Relaxed structures: amorphous Hf63Ti20La17 oxide

A learned potential made each cell by melting and quenching, and DFT then relaxed it at 0 K.

A cell of the glass, with its volume free (Hf22La6O67Ti7), relaxed in r2SCAN+rVV10:
102
Lattice="11.1361 0 0 0 11.1361 0 0 0 11.1361" pbc="T T T"
O 6.697 6.282 0.069
O 3.34 4.087 0.187
Ti 3.905 0.288 0.304
O 9.24 5.199 0.695
O 2.045 6.946 0.735
O 10.961 9.794 0.684
Hf 7.255 4.535 0.762
O 5.538 1.261 0.851
Hf 1.734 5.023 0.908
Hf 3.521 8.373 1.032
Hf 8.914 9.808 0.961
O 10.839 2.589 1.226
O 9.347 7.702 1.346
O 3.065 1.389 1.387
O 4.569 10.035 1.444
Hf 4.348 3.021 1.624
O 7.291 9.122 1.983
O 8.231 3.33 2.341
O 8.75 0.278 2.357
O 5.806 4.366 2.357
O 0.372 5.395 2.408
O 7.56 6.041 2.535
La 0.31 7.888 2.536
O 2.776 4.233 2.602
O 4.353 7.236 2.565
Hf 9.811 1.917 2.749
O 2.364 8.879 2.685
La 6.253 11.02 2.74
Hf 9.473 5.093 2.812
Ti 8.202 7.807 3.039
O 9.554 9.204 3.249
O 5.087 2.162 3.52
Hf 5.715 6.169 3.55
O 9.668 6.773 3.834
O 10.628 3.601 3.857
O 10.973 0.801 3.98
Hf 6.939 3.242 4.044
Ti 3.173 7.9 4.096
Hf 1.398 4.537 4.152
O 6.76 7.823 4.17
O 1.849 6.617 4.304
O 8.41 1.801 4.436
Hf 9.529 10.638 4.548
O 8.349 4.548 4.651
O 2.345 2.767 4.755
O 7.344 10.663 4.837
O 5.474 4.582 4.884
O 3.523 9.438 5.001
O 4.482 6.908 5.125
La 1.846 0.243 5.344
O 0.169 9.672 5.345
Hf 4.229 2.772 5.434
Hf 9.818 3.758 5.826
O 6.333 2.383 5.856
O 0.518 4.56 6.02
La 5.756 8.918 6.134
Hf 7.664 0.991 6.393
O 6.897 6.425 6.424
O 3.827 1.156 6.505
O 9.558 1.954 6.6
O 9.12 10.45 6.596
Hf 5.039 5.714 6.751
O 3.818 4.109 6.882
O 9.243 5.04 7.197
O 10.002 7.594 7.227
Hf 10.78 9.423 7.285
O 6.388 10.848 7.31
O 0.522 0.372 7.423
Ti 8.419 6.646 7.411
O 4.708 7.472 7.774
O 3.721 9.805 7.84
O 7.187 8.403 8.114
Hf 4.65 0.353 8.26
Ti 10.238 1.242 8.282
La 0.308 5.561 8.366
O 8.245 1.042 8.524
O 2.384 6.387 8.521
O 5.745 2.123 8.686
O 10.51 3.047 8.688
O 5.566 5.298 8.689
O 1.153 9.047 8.659
Hf 3.077 8.208 8.88
Hf 7.77 10.147 9.072
O 9.981 10.252 9.05
La 4.058 3.597 9.23
O 8.137 6.257 9.169
Hf 6.156 7.066 9.448
O 3.475 1.098 9.775
O 5.914 10.832 9.795
O 11.075 1.184 10.138
O 10.614 6.987 10.087
Hf 0.656 10.411 10.188
Hf 6.875 1.679 10.304
O 4.45 7.835 10.389
O 0.565 4.362 10.547
O 8.164 8.665 10.467
Ti 10.386 2.991 10.622
O 8.426 2.998 10.715
Ti 9.063 6.884 10.792
O 2.592 9.803 10.83
O 8.112 0.094 10.93
O 5.81 3.413 11.048

A cell of the glass, with its volume free (Hf22La6O67Ti7), relaxed in r2SCAN+rVV10:
102
Lattice="11.0391 0 0 0 11.0391 0 0 0 11.0391" pbc="T T T"
O 8.304 3.141 0.436
O 5.42 1.578 0.483
Hf 4.15 8.17 0.456
O 2.157 8.73 0.505
La 7.35 5.775 0.567
O 5.761 4.06 0.718
O 10.768 8.288 0.693
O 1.223 5.959 0.901
Hf 1.831 4.064 1.197
O 9.541 5.755 1.28
La 9.02 9.844 1.523
Hf 6.858 2.636 1.701
O 7.302 0.562 1.84
O 2.337 2.143 1.786
O 5.462 9.183 1.832
O 3.299 7.091 2.05
Hf 1.215 7.662 2.023
O 0.066 3.528 2.147
O 10.618 10.946 2.362
Ti 5.656 0.051 2.619
O 3.406 4.321 2.628
O 3.775 0.194 2.741
Ti 3.661 2.415 2.983
Hf 9.877 4.803 3.034
O 5.858 6.332 2.964
O 7.747 4.123 3.057
O 7.924 8.316 3.083
O 5.527 1.982 3.173
O 0.314 6.252 3.317
La 0.482 1.525 3.41
Ti 6.075 8.201 3.376
O 1.706 8.767 3.604
Hf 3.828 6.029 3.724
Hf 3.249 9.869 4.079
O 5.942 10.107 4.079
O 4.304 8.069 4.335
O 2.779 2.313 4.495
O 8.917 5.982 4.543
Hf 6.92 5.385 4.594
O 10.9 4.072 4.771
O 1.737 0.042 4.965
Hf 8.689 8.043 5.049
O 4.962 4.862 5.059
O 2.405 5.473 5.116
O 10.629 8.028 5.099
O 6.701 7.398 5.178
O 9.906 1.706 5.289
Hf 0.404 6.134 5.37
O 8.376 9.982 5.419
O 3.998 10.738 5.76
Ti 2.956 1.2 6.162
O 6.706 1.296 6.264
Hf 8.587 0.636 6.43
O 7.267 4.681 6.505
La 0.746 9.579 6.49
O 4.342 2.525 6.589
Hf 10.652 3.11 6.552
Hf 3.481 4.444 6.607
O 1.423 7.359 6.623
La 5.911 9.665 6.55
O 1.685 2.928 6.857
O 10.38 5.135 6.952
O 8.772 7.516 7.103
Hf 6.348 2.96 7.27
O 4.086 6.403 7.297
O 10.34 0.174 7.374
O 8.685 2.669 7.496
O 2.107 0.404 7.579
Hf 8.636 5.651 7.943
O 7.729 10.442 8.01
O 2.138 4.917 8.203
Hf 2.35 6.966 8.33
O 6.418 8.028 8.299
O 4.741 10.832 8.265
O 4.839 4.146 8.372
O 2.209 9.062 8.671
O 10.958 2.264 8.76
Hf 5.401 6.442 8.898
Hf 8.43 8.676 8.876
Hf 1.794 3.144 9.118
Ti 3.174 10.816 9.137
Ti 10.721 0.355 9.183
O 6.698 2.32 9.182
O 7.012 5.247 9.173
O 10.34 9.442 9.153
O 9.565 4.53 9.395
O 3.291 1.731 9.517
O 0.716 7.114 9.526
Hf 8.845 2.678 9.624
O 9.027 6.877 9.678
O 3.65 7.008 9.863
La 6.324 10.954 10.082
O 9.255 0.775 10.184
Hf 4.836 3.057 10.245
O 1.149 10.878 10.158
Ti 0.843 8.926 10.252
O 4.169 9.976 10.548
O 0.622 3.937 10.557
O 3.116 3.961 10.646
Hf 10.66 5.815 10.626
O 7.774 9.291 10.627
O 5.811 7.162 10.857

A cell of the glass, with its volume free (Hf22La6O67Ti7), relaxed in r2SCAN+rVV10:
102
Lattice="10.8134 0 0 0 10.8134 0 0 0 10.8134" pbc="T T T"
O 10.393 2.455 0.215
O 1.357 4.712 0.16
O 5.236 1.637 0.347
O 3.805 4.224 0.433
O 8.398 8.267 0.579
O 0.635 8.84 0.778
O 9.579 0 0.912
O 10.011 5.293 0.987
O 2.8 0.28 1.054
Hf 0.678 0.859 1.073
Hf 4.958 5.531 1.331
Hf 3.681 2.401 1.421
La 6.664 10.625 1.371
La 1.29 6.755 1.534
O 7.734 1.959 1.628
O 6.356 4.238 1.588
O 1.722 2.462 1.929
Hf 0.04 3.702 1.875
La 8.146 6.177 1.86
Hf 9.913 9.278 2.237
O 5.854 6.993 2.503
O 3.431 5.909 2.665
O 2.823 8.369 2.732
O 4.484 0.99 2.769
O 10.064 7.361 2.83
O 0.843 10.496 2.783
O 10.256 1.863 2.912
Hf 2.997 10.337 2.981
O 7.969 9.517 3.064
O 4.112 3.381 3.162
O 9.185 4.279 3.197
O 1.082 4.862 3.219
Hf 8.32 2.488 3.429
Hf 4.423 7.525 3.723
O 4.777 9.56 3.794
O 6.891 0.9 3.887
Hf 2.865 4.564 4.216
Hf 5.183 1.984 4.395
O 6.722 3.467 4.426
O 9.958 9.997 4.415
O 2.302 0.63 4.545
Ti 0.378 0.896 4.472
Ti 8.096 10.482 4.649
La 10.177 5.632 4.978
O 4.205 5.899 5.078
O 8.986 1.445 5.151
O 0.695 2.501 5.236
O 1.048 7.297 5.185
O 7.425 6.007 5.318
Ti 6.018 4.929 5.393
O 5.693 7.895 5.398
O 4.37 3.434 5.625
O 4.554 0.663 5.817
Ti 4.96 9.559 5.777
O 1.711 4.748 5.877
Hf 0.081 8.771 5.989
O 3.196 9.124 5.96
O 7.121 9.87 6.074
O 9.164 7.857 6.166
O 0.686 10.746 6.273
Hf 2.615 0.238 6.694
O 9.782 4.104 6.729
Hf 7.238 7.725 6.806
O 6.669 1.921 6.974
Ti 0.95 3.172 6.995
Hf 8.673 2.403 7.071
O 6.273 4.468 7.102
La 2.563 6.518 7.152
O 2.635 2.208 7.296
Hf 4.78 2.918 7.607
O 8.713 0.499 7.746
O 0.951 8.229 7.665
O 5.158 9.498 7.675
O 5.4 6.934 7.86
O 10.67 2.087 8.009
Hf 6.732 0.085 8.137
O 1.264 4.509 8.369
O 3.817 4.644 8.438
O 8.018 6.485 8.376
O 4.881 1.091 8.511
O 7.365 8.898 8.579
O 2.677 10.181 8.604
Hf 6.324 5.431 8.967
O 8.48 2.793 9.133
O 9.806 9.588 9.234
O 5.797 3.478 9.327
Hf 4.671 8.196 9.302
La 9.97 4.795 9.469
Hf 9.598 0.892 9.595
O 2.784 7.676 9.595
Ti 8.829 8.095 9.619
Hf 0.969 9.003 9.551
O 10.436 7.175 9.691
Ti 2.545 4.036 9.765
O 0.779 0.26 9.976
Hf 3.709 0.444 9.962
O 7.437 0.665 10.01
O 2.748 2.264 10.145
O 7.691 4.901 10.43
O 5.409 6.618 10.471
O 4.978 9.733 10.549
Hf 7.042 2.883 10.741

A cell of the glass, with its volume free (Hf22La6O67Ti7), relaxed in r2SCAN+rVV10:
102
Lattice="10.9409 0 0 0 10.9409 0 0 0 10.9409" pbc="T T T"
O 7.114 8.97 0.095
La 10.64 1.743 0.229
O 10.159 4.584 0.487
Ti 2.243 6.616 0.664
La 7.683 4.741 0.797
Hf 3.555 1.061 1.133
O 9.201 7.597 1.134
O 5.851 1.463 1.19
O 5.515 5.012 1.193
O 4.495 10.103 1.195
O 3.506 2.942 1.746
O 5.517 7.728 1.695
O 0.666 6.348 1.784
La 0.256 9.007 1.849
O 8.365 2.747 1.853
Hf 7.518 8.255 2.04
O 7.896 10.39 1.978
O 2.441 8.253 2.099
O 0.791 2.834 2.199
Ti 0.093 4.525 2.199
O 3.181 5.79 2.17
O 10.516 0.455 2.272
O 2.213 10.926 2.452
Ti 6.286 0.388 2.555
Hf 5.209 6.053 2.822
O 7.338 6.239 2.893
Hf 3.75 9.532 3.065
Ti 2.928 3.739 3.195
O 4.571 0.67 3.326
O 9.646 4.437 3.347
O 5.987 9.528 3.485
Ti 8.476 2.927 3.594
Hf 9.048 10.932 3.579
Hf 2.076 6.708 3.724
O 7.348 1.268 3.788
O 1.328 4.76 3.767
O 8.555 8.75 3.836
Hf 1.046 0.896 3.877
O 4.334 4.534 4.048
O 0.55 7.829 4.085
O 3.831 7.789 4.178
O 10.818 10.141 4.302
O 9.874 1.86 4.383
O 2.578 2.305 4.418
O 2.725 10.476 4.843
O 7.612 4.07 4.861
O 6.067 7.132 4.911
Hf 7.812 6.111 5.105
Hf 4.171 1.091 5.342
O 9.789 6.376 5.278
Hf 6.839 9.214 5.344
Hf 10.098 8.433 5.38
O 2.727 6.034 5.547
La 10.523 4.229 5.749
O 8.609 10.515 5.654
O 5.759 10.875 5.898
O 0.784 0.838 6.071
O 4.82 2.794 6.057
Hf 4.291 7.198 6.203
O 8.218 7.994 6.334
Hf 3.438 4.289 6.491
Hf 9.848 0.787 6.727
Ti 2.075 10.119 6.682
O 1.431 3.922 6.783
O 3.003 8.648 6.849
O 5.079 5.403 6.922
O 5.657 8.599 6.906
O 0.303 9.038 6.936
O 9.13 2.583 6.99
La 6.851 3.402 7.127
O 7.713 5.635 7.109
O 3.434 0.563 7.178
Ti 5.67 10.361 7.877
O 2.899 5.753 8.091
O 6.271 1.171 8.237
Hf 7.625 7.297 8.339
O 3.378 3.297 8.386
O 7.282 9.604 8.438
O 9.803 10.791 8.452
O 1.684 10.529 8.573
O 10.783 5.636 8.73
Hf 1.445 4.516 8.777
Hf 2.6 1.44 9.004
Hf 0.257 9.238 9.047
O 0.903 2.57 9.21
O 9.391 8.171 9.157
O 5.868 7.215 9.32
O 4.672 9.993 9.313
O 6.528 3.648 9.694
La 4.555 5.236 9.678
O 8.239 6.044 9.868
Hf 8.491 10.092 10.023
Hf 6.266 1.781 10.142
O 4.242 1.584 10.193
O 8.142 1.046 10.419
Hf 10.12 6.468 10.438
O 0.851 7.808 10.483
O 2.142 5.07 10.662
O 3.631 7.301 10.674
Hf 5.126 8.615 10.707
O 10.407 10.136 10.765
O 1.935 0.922 10.911

A cell of the glass, with its volume free (Hf22La6O67Ti7), relaxed in r2SCAN+rVV10:
102
Lattice="10.8363 0 0 0 10.8363 0 0 0 10.8363" pbc="T T T"
Hf 1.313 0.769 0.23
Hf 8.903 1.373 0.232
O 4.207 4.964 0.489
O 5.827 2.902 0.742
O 6.126 7.337 0.949
La 5.485 0.038 0.975
O 10.364 0.213 0.982
Hf 3.941 7.016 1.081
Hf 2.272 3.889 1.187
La 9.195 4.75 1.223
O 7.788 0.112 1.447
O 3.997 9.006 1.37
O 10.606 6.735 1.457
O 1.545 9.949 1.629
O 1.839 1.918 1.782
Hf 10.522 8.979 1.817
O 2.326 6.099 1.946
O 8.911 2.586 2.173
O 0.585 4.226 2.161
Hf 5.344 4.39 2.158
O 8.576 8.308 2.424
O 7.304 5.112 2.58
O 4.136 0.535 2.683
O 3.556 3.718 2.726
Hf 6.84 7.261 2.88
O 4.917 6.34 2.954
Hf 2.991 9.815 3
O 6.293 9.289 3.053
Ti 7.945 10.07 3.073
Hf 0.748 6.091 3.235
O 9.918 10.316 3.324
O 5.906 3.033 3.534
La 0.251 1.714 3.556
O 0.499 8.159 3.559
Hf 7.848 3.008 3.835
O 9.823 5.181 3.916
O 7.589 0.983 4.045
O 2.077 0.204 4.409
La 3.919 2.042 4.439
O 3.334 8.615 4.619
O 1.809 3.123 5.039
O 1.865 5.952 4.967
O 6.839 7.158 4.979
O 8.136 9.458 5.021
O 9.509 2.863 5.202
Hf 10.23 9.35 5.155
O 4.758 10.703 5.343
O 7.435 4.354 5.482
La 4.556 6.965 5.643
Hf 6.683 0.145 5.682
O 10.402 0.489 5.654
O 9.987 7.137 5.743
Hf 9.466 4.956 5.889
O 5.936 2.081 6.093
O 4.366 4.398 6.107
Hf 2.93 10.09 6.114
Ti 2.218 4.392 6.172
O 1.112 9.038 6.312
Ti 6.076 3.764 6.552
Hf 1.033 7.05 6.677
Hf 7.799 7.853 6.684
Ti 9.668 1.705 6.808
O 0.462 4.932 6.904
O 3.07 0.981 7.135
O 9.394 9.235 7.136
O 6.543 9.499 7.052
O 7.972 0.895 7.194
O 2.798 6.218 7.275
O 8.517 6.016 7.425
O 3.51 8.911 7.645
O 9.316 3.552 7.702
O 6.077 6.955 7.711
O 0.234 1.756 7.927
O 2.367 3.51 7.875
O 6.593 4.09 8.322
O 0.402 7.439 8.528
Hf 7.38 10.33 8.697
Ti 3.225 1.729 8.752
Ti 8.425 4.849 8.849
O 4.742 2.65 8.909
Hf 0.492 3.508 8.949
La 3.935 5.087 8.92
Hf 10.439 9.364 8.886
O 8.071 8.456 9.018
O 1.38 10.172 9.405
O 9.202 0.062 9.477
Hf 3.411 9.153 9.576
O 10.112 5.123 9.732
Hf 6.458 7.462 9.726
O 5.697 9.495 9.728
Ti 6.401 2.814 9.903
O 4.41 7.234 9.854
O 6.884 1.068 9.957
O 3.545 0.347 10.114
O 2.15 2.5 10.113
O 1.73 4.965 10.173
O 7.556 5.801 10.164
O 8.194 3.256 10.252
Hf 0.636 6.717 10.425
O 10.638 2.391 10.57
O 2.262 7.803 10.659
O 10.306 8.508 10.664
